Relaxed surfaces of GeAl2S (I-42d)

Miller indices refer to the conventional cell with roughly a = 5.6 Å, c = 11.2 Å. A slab's termination, or an adsorbate's site, needn't be the most stable one. Unless it was free, the lattice is the bulk crystal's, which may come from another functional.

A (110) slab (12 Al, 6 Ge and 6 S atoms), relaxed in r2SCAN+rVV10:
24
Lattice="6.8749 0 0 -2.3971 6.4435 0 0 0 23.7355" pbc="T T F"
Ge -1.085 3.043 6.465
S 3.388 0.054 7.027
Al 3.658 2.36 7.433
Al -0.921 5.269 7.444
Al -0.163 2.51 8.703
S 6.843 0.026 8.846
Al 2.152 5.708 8.921
Ge 2.106 3.304 9.002
S 5.578 3.278 10.803
Ge 3.404 0.08 10.902
Al -1.284 5.688 10.876
Al 3.28 2.498 10.967
Ge 6.841 0.08 12.833
Al -0.158 2.498 12.769
S 2.141 3.278 12.933
Al 2.154 5.688 12.859
Ge 5.543 3.304 14.734
Al -1.285 5.708 14.814
S 3.405 0.026 14.889
Al 3.275 2.51 15.032
Al 0.221 2.36 16.303
Al 2.516 5.269 16.291
S 6.826 0.054 16.709
Ge 2.353 3.043 17.271

A (102) slab (24 Al, 12 Ge and 12 S atoms), relaxed in r2SCAN+rVV10:
48
Lattice="5.5484 0 0 0 15.8312 0 0 0 23.8203" pbc="T T F"
Ge 2.947 9.846 6.418
Ge 2.972 5.893 6.475
S 2.741 13.932 7.023
S 2.738 2.015 7.063
Al 1.751 7.914 7.303
Al 1.702 11.735 7.325
Al 1.716 0.028 7.619
Al 1.776 4.129 7.576
Al 4.044 9.818 8.619
Al 3.948 5.963 8.752
S 5.479 7.883 8.936
Ge 5.423 11.812 8.864
Al 4.112 13.832 8.905
Ge 5.368 0.054 9.031
Al 4.073 2.084 9.027
S 5.469 4.004 9.025
S 2.687 9.886 10.798
Al 1.299 11.842 10.844
Ge 2.718 5.974 10.852
Al 1.269 7.919 10.94
S 2.678 13.876 10.895
Al 1.308 0.061 10.979
Ge 2.681 2.057 11.006
Al 1.283 4.039 11.073
Al 4.057 9.917 12.747
Ge 5.455 11.899 12.815
Al 4.083 13.894 12.841
S 5.453 0.079 12.926
Al 4.043 6.037 12.88
Al 4.074 2.114 12.976
S 5.461 4.069 13.022
Ge 5.492 7.981 12.968
S 2.695 9.951 14.795
Al 1.299 11.872 14.794
Ge 2.594 13.902 14.789
Al 1.338 0.124 14.915
S 2.705 6.072 14.884
Ge 2.649 2.143 14.956
Al 1.174 7.992 15.068
Al 1.27 4.138 15.201
Al 4.55 9.826 16.245
Al 4.49 13.927 16.201
Al 4.476 2.22 16.495
Al 4.525 6.042 16.518
S 5.515 0.023 16.798
S 5.512 11.941 16.757
Ge 0.198 8.062 17.346
Ge 0.173 4.109 17.402

A (211) slab (20 Al, 10 Ge and 10 S atoms), relaxed in r2SCAN+rVV10 with the first 14 atoms held:
40
Lattice="6.8749 0 0 0.1582 10.4311 0 0 0 25.7299" pbc="T T F"
Al 4.753 9.706 10.896
Ge 5.835 5.233 11.201
Al 3.558 5.977 11.5
Ge 4.636 1.51 11.807
Al 2.36 2.252 12.112
S 3.596 8.218 12.413
Al 1.315 8.965 12.72
S 2.397 4.495 13.019
Al 0.117 5.245 13.319
Ge 1.199 0.772 13.625
Al 5.797 1.517 13.923
Ge 0.158 7.48 14.23
Al 4.757 8.222 14.536
S 5.835 3.757 14.836
Ge 6.932 9.677 6.77
S 6.119 7.421 7.573
Al 4.912 0.512 7.787
S 4.769 2.824 8.114
Al 3.994 7.457 8.333
Ge 3.371 9.673 8.852
Al 1.063 10.281 9.018
Al 2.898 3.519 9.203
Ge 2.42 5.88 9.292
Al 0.122 6.721 9.614
S 1.149 2.146 9.89
Al 5.809 2.995 10.272
S 7.004 8.888 10.672
Al 3.602 4.51 15.206
S 4.635 0.045 15.386
Al 2.342 0.725 15.777
Ge 3.614 6.753 16.117
Al 1.352 7.498 16.374
Ge 2.273 3.034 16.622
Al 6.846 3.724 17.193
S 1.511 9.663 17.236
Al 5.387 7.587 17.53
Al 6.115 10.223 17.552
S 0.181 6.056 17.876
Al 4.03 2.597 18.169
Ge 6.157 1.965 18.947

A (001) slab (12 Al, 6 Ge and 6 S atoms), relaxed in r2SCAN+rVV10:
24
Lattice="5.5484 0 0 0 5.5484 0 0 0 30.8566" pbc="T T F"
Ge 5.361 3.02 8.046
S 2.931 5.444 8.61
Al 1.678 1.717 8.671
Al 4.38 1.424 9.757
Al 1.29 4.165 9.758
Ge 2.731 2.698 11.112
S 5.541 5.508 11.281
Al 1.412 1.311 12.62
Al 4.118 4.086 12.568
S 5.535 2.695 14.006
Ge 2.772 5.457 14.021
Al 4.161 1.285 15.428
Al 1.387 4.081 15.428
Ge 0.002 5.457 16.836
S 2.788 2.695 16.85
Al 1.362 1.311 18.237
Al 4.205 4.086 18.289
S 2.782 5.508 19.576
Ge 0.043 2.698 19.744
Al 3.943 1.424 21.099
Al 1.485 4.165 21.099
Al 1.096 1.717 22.186
S 5.391 5.444 22.247
Ge 2.961 3.02 22.811
